Relaxed structures from a DFT study of CNH2 adsorbed on Si/Ti-terminated Ti5Si3(0001)

They can include metastable forms and reference structures, such as a clean host or a free molecule. Learned potentials proposed many of the starting structures, and made any amorphous part.

A slab (CH2NSi36Ti54, net moment 1.6 μB), relaxed in rev-vdW-DF2 with the first 48 atoms held:
94
Lattice="12.894 0 0 -6.447 11.1665 0 0 0 22.5" pbc="T T F"
Si 6.447 0.807 6
Si 2.525 1.458 6
Si 10.369 1.458 6
Ti 0 1.858 6
Ti 4.838 2.793 6
Ti 8.056 2.793 6
Si 0 4.529 6
Si 3.922 5.18 6
Si 8.972 5.18 6
Ti 6.447 5.58 6
Ti -1.609 6.515 6
Ti 1.609 6.515 6
Si 6.447 8.251 6
Si -2.525 8.902 6
Si 2.525 8.902 6
Ti 0 9.303 6
Ti -4.838 10.237 6
Ti 4.838 10.237 6
Ti 4.298 0 7.276
Ti 8.596 0 7.276
Ti -2.149 3.722 7.276
Ti 2.149 3.722 7.276
Ti -4.298 7.444 7.276
Ti 4.298 7.444 7.276
Ti 1.609 0.929 8.552
Ti 11.285 0.929 8.552
Ti 6.447 1.864 8.552
Si 3.922 2.264 8.552
Si 8.972 2.264 8.552
Si 0 2.915 8.552
Ti 4.838 4.651 8.552
Ti 8.056 4.651 8.552
Ti 0 5.586 8.552
Si -2.525 5.987 8.552
Si 2.525 5.987 8.552
Si 6.447 6.637 8.552
Ti -1.609 8.373 8.552
Ti 1.609 8.373 8.552
Ti 6.447 9.308 8.552
Si -3.922 9.709 8.552
Si 3.922 9.709 8.552
Si 0 10.36 8.552
Ti 4.298 0 9.829
Ti 8.596 0 9.829
Ti -2.149 3.722 9.829
Ti 2.149 3.722 9.829
Ti -4.298 7.444 9.829
Ti 4.298 7.444 9.829
Ti -1.586 6.533 11.029
Ti 1.57 6.538 11.028
Ti -0.004 9.274 11.029
Si 6.449 0.76 11.125
Si 2.543 1.466 11.067
Si 10.353 1.467 11.07
Ti 0.002 1.825 11.082
Ti 4.861 2.806 11.089
Ti 8.032 2.807 11.086
Si -0.001 4.497 11.134
Si 3.877 5.206 11.13
Si 9.013 5.201 11.125
Ti 6.448 5.553 11.089
Si 6.449 8.232 11.067
Si -2.561 8.923 11.128
Si 2.552 8.918 11.134
Ti -4.876 10.259 11.076
Ti 4.867 10.252 11.082
Ti 4.245 0.036 12.534
Ti 8.659 0.033 12.54
Ti 2.159 3.645 12.537
Ti 10.748 3.651 12.54
Ti 4.37 7.474 12.537
Ti 8.538 7.472 12.534
Ti 1.629 0.938 13.466
Ti 11.269 0.938 13.469
Ti 6.451 1.881 13.485
Ti 4.877 4.629 13.468
Ti 8.043 4.639 13.485
Ti 0.027 5.69 13.53
Si -2.579 5.946 13.505
Si 2.601 5.942 13.487
Ti 1.532 8.297 13.53
Ti 6.449 9.286 13.466
Si 0.008 10.427 13.505
Ti -1.536 8.331 13.557
Si 3.971 2.284 13.742
Si 8.931 2.288 13.734
Si 0.004 2.877 13.689
Si 6.454 6.585 13.742
Si -3.955 9.727 13.677
Si 3.957 9.724 13.689
C 0.008 7.437 14.642
N -0.897 7.96 15.613
H -1.432 7.29 16.172
H -0.582 8.758 16.172

A slab (CH2NSi36Ti54, net moment 2.6 μB), relaxed in rev-vdW-DF2 with the first 48 atoms held:
94
Lattice="12.894 0 0 -6.447 11.1665 0 0 0 22.5" pbc="T T F"
Si 6.447 0.807 6
Si 2.525 1.458 6
Si 10.369 1.458 6
Ti 0 1.858 6
Ti 4.838 2.793 6
Ti 8.056 2.793 6
Si 0 4.529 6
Si 3.922 5.18 6
Si 8.972 5.18 6
Ti 6.447 5.58 6
Ti -1.609 6.515 6
Ti 1.609 6.515 6
Si 6.447 8.251 6
Si -2.525 8.902 6
Si 2.525 8.902 6
Ti 0 9.303 6
Ti -4.838 10.237 6
Ti 4.838 10.237 6
Ti 4.298 0 7.276
Ti 8.596 0 7.276
Ti -2.149 3.722 7.276
Ti 2.149 3.722 7.276
Ti -4.298 7.444 7.276
Ti 4.298 7.444 7.276
Ti 1.609 0.929 8.552
Ti 11.285 0.929 8.552
Ti 6.447 1.864 8.552
Si 3.922 2.264 8.552
Si 8.972 2.264 8.552
Si 0 2.915 8.552
Ti 4.838 4.651 8.552
Ti 8.056 4.651 8.552
Ti 0 5.586 8.552
Si -2.525 5.987 8.552
Si 2.525 5.987 8.552
Si 6.447 6.637 8.552
Ti -1.609 8.373 8.552
Ti 1.609 8.373 8.552
Ti 6.447 9.308 8.552
Si -3.922 9.709 8.552
Si 3.922 9.709 8.552
Si 0 10.36 8.552
Ti 4.298 0 9.829
Ti 8.596 0 9.829
Ti -2.149 3.722 9.829
Ti 2.149 3.722 9.829
Ti -4.298 7.444 9.829
Ti 4.298 7.444 9.829
Ti -0.003 1.813 11.026
Ti -4.875 10.256 11.026
Ti 4.859 10.252 11.031
Si 6.449 0.791 11.066
Si 2.554 1.472 11.12
Si 10.332 1.474 11.116
Ti 4.866 2.811 11.083
Ti 8.022 2.818 11.08
Si 0.003 4.468 11.142
Si 3.904 5.194 11.076
Si 8.997 5.194 11.08
Ti 6.45 5.551 11.083
Ti -1.579 6.527 11.081
Ti 1.581 6.525 11.083
Si 6.445 8.223 11.123
Si -2.568 8.929 11.13
Si 2.558 8.921 11.116
Ti -0.003 9.278 11.088
Ti 4.375 0.035 12.538
Ti 8.539 0.029 12.532
Ti 2.22 3.744 12.545
Ti 10.694 3.724 12.544
Ti 4.308 7.4 12.536
Ti 8.585 7.401 12.538
Ti 6.449 1.839 13.469
Si 0.016 3.001 13.489
Ti 4.831 4.672 13.469
Ti 8.068 4.671 13.467
Ti 0.003 5.62 13.484
Ti -1.569 8.346 13.467
Ti 1.59 8.358 13.473
Ti 6.459 9.482 13.477
Si -3.845 9.682 13.507
Si 3.882 9.686 13.537
Ti 1.575 0.865 13.562
Ti 11.313 0.871 13.562
Si 3.972 2.288 13.7
Si 8.921 2.286 13.695
Si -2.493 6.001 13.701
Si 2.494 6.012 13.713
Si 6.447 6.62 13.694
Si 0.007 10.306 13.74
C 0.069 0.204 14.658
N 11.982 0.561 15.623
H 5.065 10.973 16.129
H -0.69 1.351 16.236

A slab (CH2NSi36Ti54, net moment 2.6 μB), relaxed in rev-vdW-DF2 with the first 48 atoms held:
94
Lattice="12.894 0 0 -6.447 11.1665 0 0 0 22.5" pbc="T T F"
Si 6.447 0.807 6
Si 2.525 1.458 6
Si 10.369 1.458 6
Ti 0 1.858 6
Ti 4.838 2.793 6
Ti 8.056 2.793 6
Si 0 4.529 6
Si 3.922 5.18 6
Si 8.972 5.18 6
Ti 6.447 5.58 6
Ti -1.609 6.515 6
Ti 1.609 6.515 6
Si 6.447 8.251 6
Si -2.525 8.902 6
Si 2.525 8.902 6
Ti 0 9.303 6
Ti -4.838 10.237 6
Ti 4.838 10.237 6
Ti 4.298 0 7.276
Ti 8.596 0 7.276
Ti -2.149 3.722 7.276
Ti 2.149 3.722 7.276
Ti -4.298 7.444 7.276
Ti 4.298 7.444 7.276
Ti 1.609 0.929 8.552
Ti 11.285 0.929 8.552
Ti 6.447 1.864 8.552
Si 3.922 2.264 8.552
Si 8.972 2.264 8.552
Si 0 2.915 8.552
Ti 4.838 4.651 8.552
Ti 8.056 4.651 8.552
Ti 0 5.586 8.552
Si -2.525 5.987 8.552
Si 2.525 5.987 8.552
Si 6.447 6.637 8.552
Ti -1.609 8.373 8.552
Ti 1.609 8.373 8.552
Ti 6.447 9.308 8.552
Si -3.922 9.709 8.552
Si 3.922 9.709 8.552
Si 0 10.36 8.552
Ti 4.298 0 9.829
Ti 8.596 0 9.829
Ti -2.149 3.722 9.829
Ti 2.149 3.722 9.829
Ti -4.298 7.444 9.829
Ti 4.298 7.444 9.829
Ti 0.003 1.813 11.025
Ti -4.858 10.251 11.032
Ti 4.875 10.257 11.026
Si 6.444 0.791 11.065
Si 2.561 1.473 11.116
Si 10.339 1.473 11.123
Ti 4.871 2.818 11.08
Ti 8.026 2.812 11.082
Si -0.003 4.468 11.141
Si 3.896 5.194 11.079
Si 8.988 5.194 11.075
Ti 6.443 5.551 11.083
Ti -1.58 6.525 11.085
Ti 1.58 6.527 11.08
Si 6.449 8.222 11.124
Si -2.559 8.921 11.117
Si 2.568 8.929 11.13
Ti 0.002 9.278 11.088
Ti 4.356 0.03 12.532
Ti 8.517 0.033 12.538
Ti 2.201 3.724 12.543
Ti 10.674 3.747 12.546
Ti 4.309 7.4 12.537
Ti 8.589 7.398 12.537
Ti 6.444 1.84 13.468
Si -0.016 3 13.487
Ti 4.826 4.671 13.467
Ti 8.064 4.672 13.469
Ti -0.001 5.618 13.485
Ti 1.567 8.345 13.467
Ti -1.591 8.359 13.475
Ti 6.434 9.478 13.481
Si -3.881 9.685 13.536
Si 3.845 9.681 13.505
Ti 1.577 0.871 13.562
Ti 11.319 0.864 13.564
Si 3.973 2.286 13.697
Si 8.924 2.287 13.697
Si -2.492 6.012 13.718
Si 2.493 6.001 13.702
Si 6.447 6.62 13.693
Si -0.008 10.306 13.741
C -0.066 0.196 14.658
N 0.915 0.559 15.623
H -5.056 10.974 16.128
H 0.691 1.348 16.235
